Relaxed structures from a DFT study of interstitial H near the interface of monoclinic ZrO2(001) on amorphous SiO2

They can include metastable forms and reference structures, such as a clean host or a free molecule. Learned potentials proposed many of the starting structures, and made any amorphous part.

A periodic cell (HO178Si39Zr50, charge +1), relaxed in r2SCAN:
268
Lattice="11.5549 0 0 0.1303 11.6515 0 0 0 26.6745" pbc="T T T"
O 0.565 4.116 0.041
O 10.61 1.84 0.099
O 2.907 8.704 0.086
O 8.02 8.89 0.099
O 3.495 11.411 0.058
O 1.195 6.797 0.189
O 6.224 4.203 0.301
O 2.794 2.295 0.467
O 9.756 5.339 0.541
O 0.601 9.382 0.488
O 7.504 0.269 0.609
Zr 5.734 11.48 0.705
O 5.47 7.07 0.779
Zr 3.544 6.826 1.014
Zr 10.092 9.074 0.99
Zr 0.807 2.247 1.244
Zr 7.841 4.512 1.244
Zr 9.196 0.78 1.4
Zr 4.792 3.214 1.409
Zr 0.157 5.627 1.596
Zr 2.442 10.178 1.551
Zr 6.88 8.024 1.679
O 1.224 0.32 1.783
O 8.394 2.701 1.817
O 3.668 4.913 1.762
O 5.947 9.802 1.903
O 10.759 7.416 2.024
O 5.516 1.451 2.364
O 10.211 10.772 2.405
O 7.811 6.2 2.473
O 0.925 3.808 2.556
O 3.328 8.436 2.579
O 8.704 8.716 2.732
O 10.915 1.747 2.76
O 6.356 4.027 2.838
O 1.759 6.32 2.807
O 3.925 11.048 2.768
O 3.556 2.857 3.233
O 10.421 5.155 3.24
O 8.192 0.548 3.284
O 1.26 9.81 3.268
O 5.935 7.63 3.51
Zr 0.226 0.001 3.688
Zr 7.218 2.304 3.726
Zr 2.658 4.642 3.74
Zr 9.589 7.024 3.746
Zr 4.897 9.424 3.778
Zr 4.012 1.056 4.043
Zr 8.749 10.381 4.112
Zr 10.953 3.379 4.18
Zr 6.383 5.726 4.196
Zr 1.8 8.004 4.151
O 1.966 0.764 4.441
O 8.942 3.04 4.542
O 4.375 5.405 4.508
O 6.729 10.089 4.495
O 11.34 7.59 4.603
O 5.906 1.327 5.054
O 1.318 3.663 5.129
O 8.289 5.977 5.143
O 10.634 10.641 5.066
O 3.679 8.317 5.184
O 11.261 1.475 5.376
O 6.676 3.805 5.423
O 2.102 6.12 5.443
O 9.051 8.449 5.408
O 4.432 10.809 5.375
O 3.622 2.082 5.923
O 1.379 9.069 5.932
O 8.352 11.418 5.941
O 10.582 4.434 5.985
O 6.01 6.653 6.082
Zr 1.613 1.742 6.341
Zr 6.346 11.045 6.345
Zr 8.555 4.083 6.403
Zr 3.968 6.401 6.43
Zr 10.953 8.682 6.396
Zr 9.985 0.417 6.744
Zr 5.36 2.768 6.75
Zr 0.783 5.102 6.824
Zr 7.768 7.403 6.826
Zr 3.14 9.729 6.782
O 2.19 11.544 7.101
O 9.074 2.264 7.196
O 4.424 4.573 7.197
O 6.799 9.202 7.155
O 11.435 6.915 7.293
O 6.251 1.062 7.697
O 10.963 10.366 7.683
O 1.658 3.385 7.757
O 8.639 5.704 7.816
O 4.033 8.025 7.81
O 0.115 1.285 8.008
O 7.085 3.644 8.048
O 4.836 10.596 7.983
O 2.477 5.956 8.092
O 9.442 8.248 8.089
O 2.001 9.361 8.538
O 8.869 0.074 8.553
O 4.29 2.441 8.582
O 11.224 4.738 8.671
O 6.706 7.086 8.734
Zr 7.981 1.888 8.97
Zr 3.349 4.241 9.043
Zr 5.717 8.88 9.011
Zr 1.105 11.199 8.951
Zr 10.317 6.569 9.143
Zr 4.734 0.602 9.338
Zr 0.157 2.918 9.429
Zr 9.449 9.917 9.402
Zr 7.154 5.252 9.488
Zr 2.511 7.618 9.505
O 2.732 0.221 9.752
O 7.458 9.59 9.803
O 5.141 4.918 9.936
O 9.718 2.426 9.963
O 0.536 7.152 9.995
O 6.629 0.85 10.312
O 11.33 10.212 10.262
O 2.026 3.2 10.37
O 9.018 5.433 10.473
O 4.442 7.804 10.454
O 0.471 0.993 10.623
O 7.402 3.318 10.602
O 5.191 10.313 10.586
O 2.858 5.641 10.701
O 9.769 7.98 10.809
O 4.345 1.641 11.138
O 2.115 8.95 11.157
O 9.027 11.067 11.193
O 11.332 3.917 11.326
Zr 2.325 1.22 11.62
O 6.751 6.185 11.6
Zr 9.283 3.659 11.675
Zr 4.745 5.973 11.71
Zr 7.117 10.548 11.689
Zr 0.11 8.343 11.784
Zr 10.686 0.001 11.908
Zr 6.171 2.225 11.854
Zr 3.864 9.558 11.967
Zr 1.561 4.641 12.101
Zr 8.48 7.097 12.457
O 7.596 8.84 12.467
O 3.056 11.252 12.452
O 5.029 3.879 12.574
O 1.477 6.962 12.634
O 11.06 9.935 12.777
O 9.694 1.676 12.917
O 2.559 2.924 12.946
O 7.253 0.696 12.966
O 7.657 3.11 13.134
O 4.012 7.808 13.094
O 0.69 0.653 13.241
O 9.435 4.984 13.178
O 5.5 10.618 13.169
O 10.57 7.135 13.274
O 3.304 5.472 13.354
Si 4.025 3.12 13.624
O 4.778 1.606 13.709
Si 8.287 1.736 13.733
O 0.48 4.85 13.728
Si 2.724 6.962 13.659
Si 10.673 5.643 14.012
Si 5.045 0.055 14.319
O 1.584 9.9 14.339
O 8.16 7.001 14.462
Si 0.83 11.375 14.551
O 3.956 3.611 15.122
O 2.282 7.471 15.143
O 10.875 11.117 15.139
O 3.949 11.117 15.158
O 8.212 1.705 15.362
O 6.146 0.252 15.48
O 10.488 5.434 15.614
Si 1.603 8.87 15.609
O 9.043 9.205 15.646
O 1.524 0.381 15.808
Si 8.326 7.748 15.861
O 11.613 8.742 16.062
Si 10.435 9.875 16.092
Si 6.904 1.393 16.313
Si 2.92 11.184 16.38
O 6.862 7.937 16.516
O 5.998 2.735 16.554
Si 4.616 3.595 16.575
O 2.469 9.656 16.752
O 4.814 5.151 16.971
Si 10.36 5.921 17.14
O 9.147 6.986 17.072
O 3.488 2.96 17.54
O 0.197 6.604 17.618
O 10.301 10.45 17.585
O 3.421 0.291 17.656
O 7.238 0.776 17.774
O 4.647 7.737 17.758
Si 6.142 8.394 17.86
O 6.339 9.984 17.983
Si 4.234 6.194 18.061
O 10.112 4.76 18.296
O 2.658 6.056 18.281
Si 3.055 1.681 18.406
O 1.486 1.686 18.754
Si 7.08 11.181 18.787
Si 1.207 6.454 18.857
Si 10.123 10.712 19.151
O 6.726 7.779 19.269
O 4.991 5.747 19.447
O 10.772 0.423 19.542
O 8.517 10.792 19.451
O 3.978 1.784 19.731
O 1.315 7.832 19.675
Si 10.811 4.439 19.75
O 0.64 5.284 19.828
Si 0.365 1.491 19.913
O 11.145 2.895 20.046
O 10.826 9.516 19.998
O 6 11.527 19.953
Si 6.208 6.551 20.152
O 7.406 5.527 20.438
Si 0.724 9.039 20.548
O 1.819 10.249 20.497
Si 4.81 0.81 20.71
O 9.85 4.88 20.991
H 4.752 4.147 21.161
O 1.176 1.028 21.266
O 5.792 1.836 21.518
O 3.679 0.028 21.59
Si 8.408 5.086 21.628
O 5.542 6.971 21.597
Si 2.196 11.354 21.638
O 5.233 4.296 21.996
O 0.573 8.586 22.1
O 7.766 3.671 22.216
Si 6.335 2.991 22.452
Si 5.079 5.913 22.701
O 8.396 6.245 22.773
O 1.744 10.709 23.074
O 3.584 5.914 23.189
Si 0.773 9.428 23.469
O 6.123 5.801 23.895
O 6.073 2.534 23.953
O 10.896 9.91 24.014
Si 7.502 6.646 24.085
O 7.155 8.193 24.327
O 10.195 0.697 24.396
O 1.708 4.732 24.386
O 11.367 2.976 24.466
O 8.38 10.437 24.53
O 3.558 1.445 24.627
Si 3.211 5.212 24.645
O 1.37 8.48 24.635
O 10.786 5.496 24.804
O 4.162 3.924 24.909
Si 9.898 10.843 24.858
Si 4.808 2.454 24.971
Si 0.339 4.367 25.113
Si 11.199 1.595 25.255
O 8.237 6.049 25.39
Si 7.357 9.47 25.354
O 1.141 1.013 25.671
O 3.486 6.243 25.788
Si 9.797 6.24 25.845
O 6.028 10.267 25.764
Si 2.764 1.075 26.01
O 10.232 7.756 26.048
Si 1.406 8.286 26.24
O 5.271 1.87 26.41
O 10.048 10.84 26.474

A periodic cell (HO178Si39Zr50, net moment 1 μB), relaxed in r2SCAN:
268
Lattice="11.5549 0 0 0.1303 11.6515 0 0 0 26.6745" pbc="T T T"
O 0.556 4.12 0.049
O 10.603 1.851 0.1
O 2.904 8.709 0.086
O 8.025 8.917 0.107
O 3.485 11.416 0.062
O 1.185 6.806 0.2
O 6.216 4.195 0.306
O 2.8 2.295 0.493
O 9.753 5.349 0.546
O 0.602 9.387 0.489
O 7.51 0.274 0.612
Zr 5.739 11.49 0.672
O 5.485 7.069 0.774
Zr 3.555 6.824 0.989
Zr 10.091 9.082 0.984
Zr 0.806 2.253 1.239
Zr 7.833 4.525 1.234
Zr 9.198 0.79 1.397
Zr 4.776 3.213 1.389
Zr 2.437 10.182 1.547
Zr 0.15 5.632 1.591
Zr 6.879 8.043 1.67
O 1.213 0.321 1.787
O 8.389 2.714 1.817
O 3.663 4.922 1.77
O 5.929 9.81 1.898
O 10.754 7.426 2.031
O 5.513 1.463 2.369
O 10.207 10.782 2.411
O 7.809 6.213 2.471
O 0.92 3.813 2.558
O 3.32 8.443 2.581
O 8.698 8.728 2.736
O 10.911 1.756 2.76
O 6.353 4.042 2.84
O 1.743 6.324 2.82
O 3.907 11.054 2.78
O 3.549 2.863 3.236
O 10.414 5.162 3.245
O 8.189 0.559 3.287
O 1.252 9.814 3.272
O 5.931 7.639 3.507
Zr 0.22 0.005 3.684
Zr 7.207 2.315 3.715
Zr 2.653 4.649 3.734
Zr 9.582 7.031 3.74
Zr 4.887 9.43 3.771
Zr 4.008 1.063 4.037
Zr 1.794 8.007 4.144
Zr 8.744 10.392 4.107
Zr 10.947 3.386 4.174
Zr 6.377 5.735 4.186
O 1.959 0.774 4.441
O 8.935 3.047 4.542
O 4.37 5.412 4.511
O 6.722 10.097 4.493
O 11.333 7.593 4.607
O 5.901 1.331 5.056
O 1.31 3.667 5.13
O 8.281 5.98 5.144
O 10.626 10.644 5.068
O 3.672 8.319 5.185
O 11.252 1.479 5.377
O 6.668 3.808 5.424
O 2.096 6.122 5.449
O 9.043 8.451 5.411
O 4.426 10.81 5.378
O 3.616 2.085 5.925
O 1.372 9.07 5.935
O 8.345 11.42 5.944
O 10.576 4.436 5.989
O 6.004 6.659 6.083
Zr 1.606 1.745 6.335
Zr 6.339 11.046 6.34
Zr 8.548 4.085 6.398
Zr 3.963 6.403 6.427
Zr 10.946 8.682 6.393
Zr 9.978 0.419 6.74
Zr 5.354 2.77 6.746
Zr 0.777 5.103 6.821
Zr 7.762 7.404 6.823
Zr 3.134 9.73 6.778
O 2.179 11.544 7.096
O 9.065 2.265 7.196
O 4.42 4.576 7.199
O 6.792 9.203 7.155
O 11.429 6.917 7.296
O 6.245 1.063 7.697
O 10.956 10.367 7.684
O 1.651 3.387 7.756
O 8.632 5.706 7.817
O 4.027 8.027 7.811
O 0.107 1.288 8.006
O 7.079 3.647 8.049
O 4.83 10.597 7.983
O 2.472 5.956 8.097
O 9.436 8.249 8.092
O 1.997 9.362 8.542
O 8.863 0.075 8.555
O 4.284 2.442 8.58
O 11.217 4.739 8.673
O 6.699 7.085 8.737
Zr 1.097 11.2 8.946
Zr 7.973 1.889 8.968
Zr 3.344 4.241 9.043
Zr 5.71 8.88 9.008
Zr 10.31 6.569 9.144
Zr 4.728 0.604 9.334
Zr 0.15 2.919 9.427
Zr 9.445 9.918 9.401
Zr 7.148 5.251 9.489
Zr 2.506 7.618 9.506
O 2.724 0.226 9.742
O 7.453 9.589 9.801
O 5.137 4.915 9.942
O 9.711 2.426 9.961
O 0.532 7.148 9.997
O 6.622 0.848 10.31
O 11.326 10.21 10.26
O 2.018 3.2 10.365
O 9.011 5.427 10.471
O 4.437 7.802 10.455
O 0.462 0.991 10.62
O 7.393 3.315 10.602
O 5.183 10.31 10.583
O 2.855 5.638 10.706
O 9.765 7.973 10.812
O 4.337 1.644 11.129
O 2.11 8.941 11.162
O 9.021 11.064 11.192
O 11.325 3.913 11.326
Zr 2.318 1.215 11.613
O 6.745 6.181 11.611
Zr 9.274 3.656 11.675
Zr 4.739 5.965 11.719
Zr 7.11 10.545 11.686
Zr 0.105 8.333 11.79
Zr 6.162 2.221 11.856
Zr 10.811 11.646 11.908
Zr 3.863 9.548 11.967
Zr 1.554 4.637 12.103
O 3.05 11.244 12.435
Zr 8.474 7.095 12.473
O 7.59 8.838 12.465
O 5.019 3.873 12.587
O 1.473 6.953 12.64
O 11.047 9.926 12.773
O 9.687 1.67 12.916
O 2.55 2.916 12.933
O 7.247 0.692 12.961
O 7.651 3.104 13.132
O 4.01 7.794 13.092
O 0.686 0.643 13.234
O 9.428 4.978 13.181
O 5.496 10.61 13.164
O 10.567 7.124 13.277
O 3.297 5.462 13.363
Si 4.01 3.103 13.628
O 4.77 1.592 13.69
Si 8.28 1.731 13.735
O 0.471 4.84 13.728
Si 2.72 6.955 13.667
Si 10.665 5.633 14.023
Si 5.039 0.046 14.316
O 1.575 9.893 14.334
O 8.166 7.006 14.471
Si 0.827 11.37 14.549
O 3.901 3.552 15.132
O 2.28 7.473 15.144
O 3.936 11.106 15.139
O 10.872 11.114 15.133
O 8.203 1.697 15.36
O 6.136 0.251 15.472
O 10.482 5.416 15.621
Si 1.6 8.873 15.614
O 9.043 9.207 15.65
O 1.523 0.384 15.796
Si 8.334 7.747 15.88
O 11.611 8.745 16.065
Si 10.433 9.878 16.1
Si 6.889 1.395 16.314
Si 2.921 11.194 16.376
O 5.988 2.745 16.517
O 6.878 7.916 16.54
Si 4.598 3.601 16.575
O 2.464 9.668 16.749
O 4.771 5.174 16.888
O 9.177 6.992 17.074
Si 10.375 5.911 17.153
O 3.439 0.309 17.629
O 3.506 2.97 17.577
O 0.222 6.586 17.603
O 10.308 10.461 17.586
O 4.648 7.754 17.728
O 7.216 0.779 17.772
Si 6.15 8.384 17.886
Si 4.252 6.202 18.034
O 6.365 9.978 17.968
O 10.121 4.76 18.311
O 2.674 6.076 18.279
Si 3.08 1.678 18.431
O 1.503 1.665 18.755
Si 7.07 11.18 18.796
Si 1.223 6.452 18.858
H 6.673 3.198 19.236
Si 10.124 10.728 19.156
O 6.709 7.781 19.299
O 5.054 5.728 19.354
O 8.521 10.812 19.447
O 10.781 0.432 19.54
O 3.988 1.736 19.75
O 1.3 7.842 19.662
Si 10.818 4.445 19.775
O 0.645 5.295 19.833
Si 0.383 1.493 19.919
O 11.172 2.9 20.044
O 10.822 9.527 20
O 5.986 11.496 19.953
Si 6.214 6.505 20.158
O 7.467 5.533 20.408
Si 0.718 9.041 20.547
O 1.817 10.246 20.505
Si 4.833 0.803 20.752
O 9.868 4.869 21.02
O 1.181 1.021 21.274
O 3.684 0.004 21.613
O 5.83 1.752 21.586
Si 8.396 5.036 21.634
O 5.54 6.886 21.593
Si 2.207 11.35 21.645
O 5.278 4.259 22.06
O 0.56 8.585 22.1
O 7.79 3.612 22.193
Si 6.279 3.039 22.43
Si 5.095 5.755 22.666
O 8.369 6.192 22.794
O 1.735 10.705 23.081
O 3.596 5.876 23.193
Si 0.767 9.425 23.467
O 6.092 2.524 23.963
O 6.061 5.881 23.961
O 10.891 9.905 24.025
Si 7.467 6.637 24.085
O 7.219 8.213 24.319
O 10.22 0.703 24.393
O 1.716 4.731 24.41
O 11.356 2.995 24.47
O 8.383 10.479 24.545
O 3.562 1.45 24.633
Si 3.233 5.205 24.632
O 1.36 8.477 24.637
O 10.787 5.513 24.816
Si 9.908 10.858 24.861
Si 4.832 2.455 24.955
O 4.153 3.913 25.003
Si 0.341 4.383 25.116
Si 11.202 1.615 25.255
Si 7.375 9.478 25.341
O 8.22 6.062 25.41
O 1.144 1.05 25.695
O 3.465 6.241 25.796
Si 9.78 6.248 25.843
O 6.036 10.264 25.759
Si 2.776 1.092 26.012
O 10.225 7.763 26.061
Si 1.404 8.288 26.239
O 5.265 1.851 26.414
O 10.059 10.855 26.48

A periodic cell (HO178Si39Zr50, net moment 1 μB), relaxed in r2SCAN:
268
Lattice="11.5549 0 0 0.1303 11.6515 0 0 0 26.6745" pbc="T T T"
O 0.564 4.119 0.038
O 10.6 1.854 0.089
O 2.905 8.705 0.072
O 8.028 8.92 0.103
O 3.481 11.408 0.053
O 1.186 6.803 0.182
O 6.205 4.188 0.291
O 2.795 2.288 0.48
O 0.602 9.385 0.474
O 7.507 0.273 0.6
O 9.765 5.339 0.552
Zr 5.737 11.486 0.663
O 5.484 7.066 0.764
Zr 3.554 6.822 0.975
Zr 10.091 9.083 0.975
Zr 0.802 2.252 1.23
Zr 7.824 4.526 1.217
Zr 9.194 0.793 1.386
Zr 4.769 3.209 1.379
Zr 2.434 10.178 1.537
Zr 0.153 5.632 1.584
Zr 6.878 8.042 1.662
O 1.209 0.319 1.776
O 8.384 2.717 1.802
O 3.657 4.919 1.756
O 5.925 9.808 1.888
O 10.754 7.427 2.02
O 5.508 1.461 2.358
O 10.202 10.784 2.397
O 0.917 3.811 2.549
O 7.807 6.211 2.459
O 3.317 8.441 2.568
O 10.906 1.756 2.749
O 8.696 8.727 2.725
O 6.348 4.043 2.827
O 1.743 6.324 2.809
O 3.903 11.053 2.77
O 3.545 2.863 3.225
O 10.419 5.166 3.243
O 8.185 0.561 3.275
O 1.247 9.813 3.26
O 5.929 7.639 3.497
Zr 0.216 0.005 3.673
Zr 7.202 2.316 3.704
Zr 2.649 4.649 3.725
Zr 9.58 7.031 3.73
Zr 4.883 9.43 3.761
Zr 4.003 1.062 4.028
Zr 1.79 8.008 4.134
Zr 8.738 10.393 4.096
Zr 10.941 3.387 4.165
Zr 6.373 5.735 4.176
O 1.953 0.775 4.431
O 8.928 3.049 4.531
O 4.366 5.412 4.5
O 6.716 10.1 4.481
O 11.328 7.6 4.594
O 5.895 1.334 5.045
O 1.304 3.669 5.12
O 8.276 5.982 5.133
O 10.62 10.646 5.056
O 3.667 8.321 5.174
O 11.246 1.48 5.365
O 6.662 3.811 5.414
O 2.09 6.123 5.438
O 9.036 8.453 5.399
O 4.42 10.813 5.367
O 3.61 2.087 5.915
O 1.367 9.071 5.925
O 8.339 11.422 5.932
O 10.569 4.433 5.981
O 5.997 6.659 6.072
Zr 1.6 1.748 6.326
Zr 6.332 11.05 6.331
Zr 8.541 4.087 6.39
Zr 3.957 6.405 6.417
Zr 10.938 8.686 6.381
Zr 9.971 0.423 6.729
Zr 5.347 2.772 6.737
Zr 0.77 5.106 6.811
Zr 7.754 7.407 6.812
Zr 3.127 9.734 6.768
O 6.781 9.204 7.143
O 2.171 11.547 7.085
O 9.056 2.268 7.186
O 4.413 4.58 7.191
O 11.411 6.915 7.274
O 6.236 1.066 7.686
O 1.644 3.39 7.747
O 10.947 10.372 7.67
O 8.623 5.708 7.808
O 4.019 8.028 7.801
O 0.098 1.291 7.995
O 7.071 3.649 8.044
O 4.821 10.6 7.972
O 2.461 5.96 8.084
O 9.424 8.254 8.076
O 8.853 0.08 8.54
O 1.992 9.367 8.53
O 4.276 2.446 8.57
O 11.209 4.742 8.665
O 6.69 7.087 8.728
Zr 1.089 11.203 8.936
Zr 7.964 1.893 8.963
Zr 3.333 4.243 9.033
Zr 5.699 8.882 8.998
Zr 10.295 6.57 9.126
Zr 4.717 0.608 9.324
Zr 0.136 2.921 9.418
Zr 9.43 9.924 9.384
Zr 7.139 5.254 9.485
Zr 2.494 7.621 9.495
O 2.714 0.234 9.731
O 7.439 9.595 9.786
O 5.13 4.915 9.937
O 9.699 2.433 9.954
O 0.514 7.17 9.96
O 11.31 10.213 10.244
O 6.609 0.857 10.301
O 2.003 3.2 10.358
O 4.423 7.806 10.45
O 9.001 5.435 10.469
O 0.45 0.991 10.605
O 7.386 3.322 10.603
O 5.171 10.316 10.57
O 2.85 5.629 10.686
O 9.748 7.98 10.794
O 4.324 1.65 11.121
O 2.09 8.955 11.148
O 9.004 11.073 11.173
O 11.311 3.913 11.322
Zr 2.303 1.231 11.603
O 6.73 6.187 11.606
Zr 9.263 3.66 11.68
Zr 4.724 5.966 11.71
Zr 7.094 10.549 11.673
Zr 11.637 8.343 11.759
Zr 10.663 0 11.892
Zr 6.147 2.228 11.85
Zr 3.842 9.563 11.953
Zr 1.538 4.64 12.096
O 7.576 8.842 12.448
O 3.021 11.255 12.422
O 1.454 6.92 12.546
Zr 8.468 7.102 12.457
O 5.006 3.883 12.583
O 11.017 9.932 12.753
O 7.23 0.689 12.948
O 9.665 1.676 12.895
O 2.545 2.924 12.937
O 7.633 3.101 13.141
O 3.961 7.818 13.088
O 0.654 0.695 13.223
O 9.42 4.984 13.185
O 5.471 10.612 13.152
O 10.568 7.132 13.257
O 3.272 5.478 13.357
Si 4.005 3.109 13.631
Si 2.664 6.967 13.621
O 4.767 1.598 13.682
Si 8.264 1.721 13.726
O 0.461 4.85 13.727
Si 10.657 5.649 14.024
Si 5.017 0.048 14.306
O 1.509 9.97 14.315
O 8.19 7.035 14.456
Si 0.778 11.444 14.551
O 2.098 7.521 15.037
O 3.926 3.553 15.138
O 3.891 11.133 15.112
O 10.81 11.186 15.11
O 8.201 1.65 15.349
O 6.113 0.224 15.469
O 10.484 5.454 15.628
Si 1.505 8.928 15.568
O 8.967 9.274 15.656
O 1.484 0.423 15.81
Si 8.32 7.778 15.867
O 11.527 8.814 16.048
Si 10.36 9.956 16.086
Si 6.894 1.349 16.312
Si 2.885 11.208 16.357
O 6.02 2.711 16.526
O 6.843 7.872 16.499
Si 4.654 3.601 16.574
O 2.412 9.677 16.705
O 4.899 5.161 16.884
O 9.191 7.055 17.063
Si 10.384 5.968 17.159
Si 3.893 6.434 17.204
O 3.432 0.302 17.61
O 3.55 2.977 17.573
O 0.239 6.638 17.598
O 10.261 10.549 17.57
O 4.619 7.802 17.744
O 7.225 0.719 17.764
Si 6.152 8.308 17.878
O 6.456 9.884 18.029
O 10.13 4.832 18.338
O 2.71 6.053 18.271
Si 3.112 1.681 18.414
O 1.541 1.683 18.756
Si 1.265 6.474 18.838
Si 7.104 11.137 18.815
O 6.699 7.589 19.227
Si 10.146 10.759 19.155
O 5.164 5.429 19.383
O 10.815 0.454 19.55
O 8.553 10.832 19.5
O 1.36 7.864 19.645
O 4.038 1.738 19.727
Si 10.852 4.481 19.784
O 0.679 5.329 19.827
Si 0.415 1.519 19.914
H 4.753 4.716 19.88
O 10.873 9.54 19.944
O 5.994 11.463 19.948
O 11.207 2.928 20.011
Si 6.246 6.354 20.143
O 7.563 5.491 20.457
Si 0.762 9.062 20.519
O 1.85 10.278 20.495
Si 4.869 0.798 20.741
O 9.945 4.856 21.081
O 1.211 1.053 21.275
O 5.893 1.752 21.545
O 3.71 0.035 21.618
O 5.558 6.823 21.554
Si 2.231 11.375 21.643
Si 8.469 5.014 21.692
O 5.306 4.229 22.052
O 0.58 8.612 22.072
O 7.834 3.596 22.252
Si 6.322 3.014 22.438
Si 5.119 5.733 22.663
O 8.421 6.173 22.849
O 1.752 10.723 23.073
O 3.615 5.851 23.175
Si 0.781 9.44 23.448
O 6.087 2.485 23.956
O 6.082 5.859 23.955
O 10.903 9.915 24.006
Si 7.482 6.622 24.107
O 7.22 8.197 24.327
O 10.21 0.707 24.383
O 1.713 4.741 24.394
O 11.364 2.992 24.459
O 8.388 10.466 24.531
O 3.552 1.436 24.623
Si 3.236 5.195 24.619
O 1.365 8.484 24.619
O 10.776 5.503 24.814
Si 9.91 10.856 24.847
Si 4.824 2.438 24.946
O 4.151 3.899 24.981
Si 0.342 4.381 25.107
Si 11.198 1.614 25.245
Si 7.378 9.474 25.336
O 8.208 6.052 25.452
O 1.137 1.04 25.685
O 6.038 10.262 25.748
O 3.475 6.233 25.779
Si 9.781 6.239 25.852
Si 2.767 1.082 26.004
O 10.222 7.757 26.052
Si 1.405 8.288 26.221
O 5.257 1.842 26.405
O 10.061 10.853 26.466
